Relaxed surfaces of CaNi2O5 (P-1)

Miller indices refer to the conventional cell with roughly a = 4.8 Å, b = 7.4 Å, c = 6.1 Å, alpha = 58.1°, beta = 106.1°, gamma = 109.0°. A slab's termination, or an adsorbate's site, needn't be the most stable one. Unless it was free, the lattice is the bulk crystal's, which may come from another functional.

A (101) slab (8 Ca, 16 Ni and 40 O atoms), relaxed in r2SCAN+rVV10+U:
64
Lattice="7.4527 0 0 2.4679 7.4028 0 0 0 28.2374" pbc="T T F"
O 1.787 2.992 8.217
O 5.942 3.083 8.427
Ni 6.799 4.586 8.62
O 7.769 6.186 8.56
O 3.015 6.814 8.865
O 8.515 3.773 9.114
Ca 7.48 1.597 9.247
Ni 1.921 5.44 9.213
Ca 3.979 2.547 9.335
O 3.114 0.291 9.798
Ni 4.474 6.146 9.761
O 3.432 4.694 9.879
O 6.044 5.246 10.135
Ni 7.182 6.754 10.259
O 5.639 0.916 10.376
O 8.532 5.69 10.793
O 1.201 1.602 11.164
Ni 2.679 0.653 11.597
O 4.313 6.457 11.599
O 3.758 2.207 11.689
O 6.746 7.152 12.03
O 6.499 2.719 12.135
Ni 5.361 1.293 12.188
Ca 5.975 4.899 12.515
Ca 2.439 5.711 12.574
Ni 7.997 1.927 12.835
O 6.863 0.495 12.893
O 1.607 3.508 13.027
O 2.165 1.056 13.324
Ni 3.244 2.623 13.439
O 4.117 4.212 13.571
O 4.686 1.629 13.862
O 7.163 4.831 14.376
O 7.733 2.248 14.667
Ni 8.605 3.837 14.798
O 2.231 5.404 14.913
O 2.79 2.952 15.211
O 4.986 5.965 15.345
Ni 3.852 4.533 15.403
Ca 1.958 0.749 15.663
Ca 5.874 1.561 15.723
Ni 6.489 5.167 16.049
O 5.351 3.741 16.102
O 7.572 6.711 16.207
O 8.091 4.253 16.549
O 0.084 0.003 16.638
Ni 9.17 5.807 16.64
O 3.195 4.858 17.073
O 3.317 0.77 17.445
O 6.21 5.544 17.861
Ni 7.135 7.109 17.979
O 5.805 1.214 18.102
O 0.965 1.766 18.358
O 8.735 6.169 18.439
Ni 7.376 0.314 18.477
Ca 7.87 3.913 18.902
Ni 2.476 1.02 19.025
Ca 4.369 4.863 18.99
O 3.335 2.687 19.123
O 3.85 7.049 19.372
Ni 5.05 1.874 19.617
O 4.081 0.274 19.677
O 5.907 3.377 19.81
O 2.61 3.468 20.02

A (011) slab (4 Ca, 8 Ni and 20 O atoms), relaxed in r2SCAN+rVV10+U with the first 12 atoms held:
32
Lattice="4.7868 0 0 0.5793 6.5718 0 0 0 26.2138" pbc="T T F"
Ca 0.631 4.706 11.064
Ni 2.391 0.852 11.34
O 3.933 1.739 11.775
O 3.528 5.744 11.797
O 1.839 0.827 13.096
O 1.433 4.832 13.118
Ni 2.975 5.72 13.553
Ca 4.735 1.866 13.829
O 3.817 4.089 14.064
O 4.497 6.427 14.382
Ni 0.587 4.868 14.712
O 1.378 3.201 15.199
O 4.362 5.243 7.654
Ni 4.873 3.694 8.168
Ca 2.338 6.284 8.262
O 0.827 1.922 8.446
O 1.681 4.26 8.818
Ni 2.425 2.658 9.169
O 3.17 0.991 9.578
O 3.992 3.365 9.708
Ni 4.789 1.699 10.18
O 0.876 0.14 10.481
O 1.481 2.461 10.951
O 2.205 5.612 15.277
Ni 2.982 3.938 15.791
O 3.852 2.356 16.156
O 4.523 4.739 16.405
Ca 3.004 0.302 16.762
Ni 0.625 3.108 16.879
O 0.611 0.471 17.417
O 2.138 3.957 17.396
O 1.19 1.655 17.723

A (01-1) slab (8 Ca, 16 Ni and 40 O atoms), relaxed in r2SCAN+rVV10+U:
64
Lattice="4.7868 0 0 -0.6082 11.3628 0 0 0 27.5216" pbc="T T F"
O 3.096 2.871 7.739
O 1.319 10.786 8.006
Ni 2.496 1.162 8.131
O 4.223 0.79 8.325
O 0.749 4.207 8.395
O 2.136 9.698 8.399
Ni -0.006 2.497 8.489
Ca 2.333 7.265 8.609
O 3.184 5.291 8.935
Ni 2.333 3.72 9.233
O 1.495 2 9.399
Ca 4.199 10.28 9.393
O 0.48 6.746 9.589
Ni -0.069 4.989 9.901
O 3.904 3.313 10.163
O 3.279 8.191 10.335
O 1.458 4.33 10.733
O 0.783 9.235 10.962
Ni -0.015 7.508 11.189
O 4.2 5.793 11.495
O 3.229 10.528 11.59
Ca 0.624 2.246 11.665
Ni 2.386 8.823 11.796
O 1.445 0.232 12.148
O 1.546 7.257 12.123
Ni -0.007 10.034 12.494
Ca 2.302 5.235 12.596
O 3.943 8.337 12.688
O 3.531 1.696 12.838
Ni 2.376 11.328 13.112
O 1.597 9.61 13.332
O 1.44 3.107 13.561
O 3.897 10.652 13.96
O 3.741 4.149 14.19
Ni 2.961 2.431 14.409
O 2.415 0.7 14.684
O 1.394 5.422 14.833
Ca 3.035 8.524 14.925
Ni 0.558 3.725 15.028
O 4.5 2.164 15.374
O 3.791 6.503 15.399
Ni 2.951 4.936 15.725
Ca 0.535 0.15 15.857
O 2.108 3.231 15.932
O 1.137 7.966 16.026
Ni 0.565 6.251 16.333
O -0.233 4.524 16.559
O 3.879 9.429 16.788
O 2.058 5.568 17.187
O 1.433 10.447 17.358
Ni 0.62 8.77 17.621
O 0.071 7.013 17.933
O 4.451 0.396 18.122
Ca 1.138 3.479 18.128
Ni 3.004 10.039 18.288
O 2.154 8.468 18.587
Ca 3.005 6.494 18.912
Ni 0.556 11.262 19.032
O 3.201 4.062 19.123
O -0.199 9.552 19.126
O 1.723 1.606 19.196
Ni 3.45 1.234 19.391
O 4.018 2.974 19.516
O 2.242 10.888 19.783

A (-111) slab (6 Ca, 12 Ni and 30 O atoms), relaxed in r2SCAN+rVV10+U with the first 16 atoms held:
48
Lattice="6.5973 0 0 2.5037 6.2388 0 0 0 27.4773" pbc="T T F"
O 3.741 3.068 11.78
Ca 3.938 5.258 11.989
Ni 6.984 6.214 12.048
O 7.695 2.751 12.466
O 8.461 5.469 12.806
Ni 2.722 2.029 12.892
O 6.071 4.974 13.087
O 4.273 1.134 13.543
Ni 7.622 4.079 13.738
O 1.883 0.639 13.824
O 2.649 3.357 14.164
Ca 6.406 0.85 14.642
Ni 5.863 6.133 14.582
O 6.603 3.04 14.851
O 7.455 5.28 15.202
O 4.972 4.943 15.698
O 3.112 2.828 7.342
Ni 4.675 2.144 7.845
Ca 1.783 0.989 8.137
O 8.108 4.932 8.133
O 6.252 1.42 8.369
Ni 2.938 4.071 8.738
O 3.886 0.741 8.88
Ni 5.523 0.007 9.404
O 4.579 3.392 9.392
O 2.191 2.675 9.664
O 3.14 5.624 9.74
Ni 3.755 2.002 10.328
Ca 6.682 3.024 10.424
O 7.118 5.157 10.587
O 5.345 1.192 10.912
O 2.887 0.8 11.442
O 3.254 0.933 16.067
Ca 3.572 3.107 16.242
Ni 6.579 4.11 16.285
O 0.574 0.542 16.87
O 1.507 3.368 16.964
Ni 4.761 6.106 17.228
O 5.725 2.858 17.287
O 6.342 5.282 17.792
Ni 7.286 2.036 18.032
O 4.005 4.656 18.238
O 2.179 1.154 18.525
Ca 8.492 5.241 18.522
Ni 5.585 3.864 18.793
O 5.817 1.27 19.183
O 7.244 3.386 19.299
O 5.105 2.277 19.686

A (-112) slab (8 Ca, 16 Ni and 40 O atoms), relaxed in r2SCAN+rVV10+U:
64
Lattice="7.4619 0 0 2.0747 8.2268 0 0 0 25.9053" pbc="T T F"
O 4.108 2.857 7.599
O 7.337 5.658 7.668
O 1.365 2.343 8.001
Ni 8.065 4.036 8.01
O 5.996 5.871 8.078
O 6.431 1.498 8.248
Ca 7.107 7.926 8.368
Ni 5.543 3.04 8.586
O 2.209 4.492 8.824
Ni 2.913 2.749 8.969
O 3.39 0.964 9.181
Ca 4.021 5.788 9.209
Ni 7.776 1.792 9.458
O 7.087 3.514 9.479
O 0.921 0.033 9.67
O 4.347 3.533 9.9
O 7.847 7.3 10.368
O 1.827 2.289 10.494
Ni 2.463 0.545 10.68
O 5.113 7.001 10.833
O 6.813 1.437 10.951
Ca 1.236 4.496 11.117
O 2.641 6.223 11.244
Ni 9.342 7.932 11.2
O 3.906 0.851 11.776
Ni 6.695 7.317 11.811
Ca 5.221 2.661 11.903
O 6.971 5.523 12.022
O 1.38 0.126 12.189
Ni 4.024 6.596 12.344
O 4.516 4.818 12.579
O 8.214 7.848 12.659
O 1.891 3.988 13.246
O 5.589 7.018 13.326
Ni 6.081 5.24 13.561
O 6.649 3.483 13.716
O 3.133 6.314 13.884
Ca 2.809 0.948 14.002
O 4.124 2.759 14.129
Ni 3.41 4.519 14.095
Ni 8.225 3.904 14.705
O 7.463 5.613 14.661
Ca 8.869 7.34 14.788
O 1.217 2.172 14.954
O 4.991 4.835 15.072
Ni 5.567 3.064 15.226
O 6.203 1.321 15.412
O 2.257 4.536 15.537
O 3.683 0.076 16.005
O 7.108 3.576 16.235
O 0.943 0.096 16.427
Ni 7.716 1.817 16.447
O 4.64 2.646 16.725
Ca 6.084 6.048 16.696
Ni 5.117 0.861 16.936
O 7.895 7.344 17.081
Ni 2.487 0.57 17.319
Ca 2.998 3.91 17.537
O 1.599 2.111 17.657
O 4.108 5.965 17.828
O 6.665 1.266 17.904
Ni 2.039 7.8 17.896
O 2.767 6.178 18.237
O 3.922 0.752 18.306

A (111) slab (8 Ca, 16 Ni and 40 O atoms), relaxed in r2SCAN+rVV10+U:
64
Lattice="6.5973 0 0 1.663 8.7683 0 0 0 26.9666" pbc="T T F"
O 4.067 1.585 7.005
O 1.825 2.716 7.179
Ni 4.82 0.133 7.499
O 0.685 3.158 7.577
O 6.667 7.194 8.177
Ni 3.114 2.405 8.325
O 5.973 0.575 8.808
O 4.708 2.991 9.331
O 3.256 0.859 9.361
Ca 4.787 7.366 9.483
Ni 7.748 7.634 9.574
Ca 6.81 4.051 9.726
O 2.294 3.24 9.811
O 3.741 5.463 10.002
Ni 4.878 1.309 10.139
O 1.15 6.019 10.443
O 2.753 7.885 10.466
Ni 3.791 3.786 10.724
O 6.509 8.367 10.8
O 6.354 1.924 11.021
Ca 1.82 1.269 11.175
Ni 2.731 6.274 11.345
O 3.977 2.113 11.585
O 5.389 4.211 11.719
O 2.902 4.585 12.154
O 4.285 6.72 12.355
Ni 5.538 2.511 12.57
O 1.877 6.852 12.912
Ca 6.422 7.755 12.964
O 1.649 0.314 13.133
Ni 4.488 5.007 13.144
O 0.594 2.701 13.367
O 5.583 0.975 13.6
O 4.528 3.361 13.833
Ni 3.352 7.436 13.823
Ca 1.418 4.689 14.003
O 5.963 5.592 14.054
Ni 0.639 1.165 14.397
O 3.555 5.724 14.612
O 4.938 7.859 14.812
O 2.451 8.232 15.248
O 2.2 1.562 15.381
Ni 5.109 6.17 15.621
Ca 4.357 2.406 15.792
O 6.42 1.751 15.946
O 1.331 4.077 16.167
Ni 4.049 8.658 16.243
O 5.087 4.559 16.501
O 6.69 6.425 16.523
Ni 1.298 2.366 16.828
O 4.099 6.981 16.964
O 3.883 0.435 17.155
Ca 7.627 8.393 17.24
Ni 6.69 4.809 17.393
Ca 3.053 5.078 17.483
O 1.469 0.685 17.635
O 2.921 2.816 17.606
O 6.801 3.101 18.159
Ni 3.063 1.271 18.642
O 1.173 5.249 18.79
O 5.492 0.517 19.39
Ni 1.357 3.542 19.467
O 4.352 0.959 19.788
O 2.11 2.09 19.962

A (010) slab (4 Ca, 8 Ni and 20 O atoms), relaxed in r2SCAN+rVV10+U with the first 12 atoms held:
32
Lattice="4.7868 0 0 -1.7996 6.0223 0 0 0 26.8795" pbc="T T F"
Ca -0.051 1.98 11.535
Ni 0.591 5.315 11.545
O -0.931 4.281 11.892
O 1.839 0.912 12.224
O 1.149 5.111 13.274
O 3.918 1.741 13.606
Ni 2.396 0.708 13.952
Ca 3.038 4.042 13.963
O -0.946 5.995 14.613
O 1.609 2.273 14.689
Ni 0.008 1.464 15.175
O 3.238 0.573 15.657
O -0.345 4.426 7.436
Ni 2.981 3.46 7.847
Ca 0.685 0.514 8.096
O 1.451 2.575 8.189
O 2.075 5.026 8.586
Ni 0.582 4.009 8.979
O -0.88 3.012 9.497
O -0.255 5.488 9.863
Ni 2.972 4.579 10.304
O 1.384 3.748 10.733
O 3.943 0.031 10.936
O -0.843 2.988 15.915
Ni 2.402 2.102 16.444
O 0.798 1.284 16.867
O 1.578 3.608 17.092
Ni -0.011 2.851 17.582
Ca 2.318 5.64 17.789
O 3.301 1.834 18.019
O -0.027 5.383 18.515
O -0.604 4.169 18.622

A (-121) slab (8 Ca, 16 Ni and 40 O atoms), relaxed in r2SCAN+rVV10+U:
64
Lattice="6.7225 0 0 -0.3301 7.7963 0 0 0 28.498" pbc="T T F"
O 2.37 2.093 7.47
O 2.66 3.393 7.739
Ca 3.18 7.569 7.912
O 6.339 1.463 8.169
Ni 6.044 7.572 8.744
O 1.158 7.753 8.671
Ni 1.23 1.746 8.935
O 5.914 5.825 9.004
O 3.072 5.636 9.116
Ni 2.899 3.849 9.494
O 4.459 7.696 9.655
O 2.75 2.077 9.984
Ni 4.571 5.946 10.239
O 0.353 2.218 10.389
O 4.388 4.141 10.674
Ca 1.337 6.47 10.747
Ca 4.949 1.848 10.902
O 1.917 4.177 11.189
O 5.944 6.147 11.441
Ni 1.703 2.331 11.59
O 3.512 6.236 11.811
O 1.578 0.579 12.103
Ni 3.394 4.414 12.27
O 3.296 2.607 12.526
O 5.499 0.541 12.643
O 0.487 2.532 12.947
Ni 5.012 6.546 12.919
O 4.84 4.705 13.387
Ni 0.41 0.806 13.528
O 2.46 4.842 13.761
O -0.179 6.766 13.943
Ca 0.349 4.428 14.196
Ca 3.882 1.366 14.302
O 4.08 6.824 14.555
O 1.771 0.952 14.737
Ni 3.822 4.988 14.97
O 6.114 1.089 15.111
O 3.745 3.263 15.551
Ni 5.612 7.044 15.579
O 5.455 5.254 15.855
O 0.935 3.187 15.972
Ni 0.838 1.38 16.228
O 2.654 5.215 16.395
O 0.389 7.355 16.687
Ni 2.529 3.463 16.908
O 4.68 7.443 17.057
O 2.315 1.617 17.309
Ca 6.005 3.946 17.596
O 6.566 1.653 17.824
Ca 2.564 7.121 17.751
O 3.878 3.576 18.109
Ni 6.053 7.645 18.259
O 1.482 3.717 18.514
O 6.165 5.895 18.843
Ni 1.332 1.945 19.004
O 1.159 0.158 19.382
O 4.71 7.765 19.494
Ni 3.002 4.048 19.563
O 2.743 5.837 19.827
Ni 4.58 6.019 19.754
O 4.615 4.331 20.329
Ca 0.721 6.021 20.586
O 1.571 2.401 20.759
O 1.861 3.701 21.028

A (-132) slab (10 Ca, 20 Ni and 50 O atoms), relaxed in r2SCAN+rVV10+U:
80
Lattice="7.8033 0 0 -2.2966 9.5618 0 0 0 26.8275" pbc="T T F"
O 2.447 2.243 7.495
Ni 4.164 1.969 7.821
O 4.714 7.663 8.133
O 4.321 0.272 8.193
O 4.251 3.675 8.207
Ni 2.503 3.958 8.183
O 0.777 4.242 8.239
O 5.696 6.741 8.211
Ca 2.29 7.516 8.274
Ca 1.193 1.368 9.272
O 2.613 5.382 9.341
O 0.55 6.812 9.449
O 6.681 0.843 9.475
O -1.335 8.692 9.626
Ni 4.866 0.812 9.928
Ni 0.872 5.027 9.886
Ni -1.206 6.917 9.916
Ni 4.69 8.66 9.938
O 2.866 8.598 10.17
Ca 4.555 4.532 10.387
O -0.967 5.076 10.367
O 3.145 0.988 10.514
O 1.057 3.286 10.517
O 4.847 6.909 10.524
O 5.145 1.783 11.468
O 1.172 5.395 11.735
Ca 1.5 7.712 11.697
O 4.987 9.058 11.663
O -0.81 7.2 11.765
O 3.233 3.514 11.905
Ni 3.448 1.679 12.194
Ni 1.445 3.619 12.249
Ni -0.645 5.426 12.23
Ni 5.157 7.358 12.295
O 5.378 5.508 12.565
O 1.621 1.832 12.722
Ca 7.04 1.369 12.757
O -0.395 3.677 12.778
O 3.436 7.298 12.863
O 1.274 9.552 12.882
O -0.197 5.793 13.946
O 3.769 2.106 14.049
O 5.445 8.046 13.964
O 1.753 3.95 14.106
Ca 4.137 4.414 14.071
O 5.799 0.275 14.262
Ni 3.724 7.986 14.533
Ni 4.019 0.357 14.598
Ni 1.928 2.164 14.579
Ni -0.074 4.104 14.633
O 0.14 2.269 14.922
O 2.201 0.388 15.093
Ca -0.423 7.633 15.131
O 1.887 8.145 15.063
O 3.893 6.286 15.164
O 6.032 3.999 15.359
O 2.316 2.497 16.311
O 0.228 4.794 16.314
O 4.033 8.435 16.303
Ca 6.622 1.25 16.44
O 4.341 0.707 16.46
O 6.015 6.746 16.658
Ni 2.502 0.756 16.942
Ni 6.311 4.971 16.899
Ni 4.19 6.684 16.89
Ni 2.283 8.427 16.912
O 2.413 6.653 17.202
O 4.496 4.94 17.353
O 0.527 8.532 17.378
O 0.761 0.4 17.486
Ca 2.181 4.414 17.556
O 2.597 1.541 18.588
Ni 0.871 1.824 18.644
O 6.926 2.107 18.62
O -0.947 5.51 18.635
Ca -1.213 7.828 18.554
O 3.185 8.604 18.617
O 4.166 7.681 18.694
Ni -0.79 3.813 19.007
O 0.926 3.539 19.332
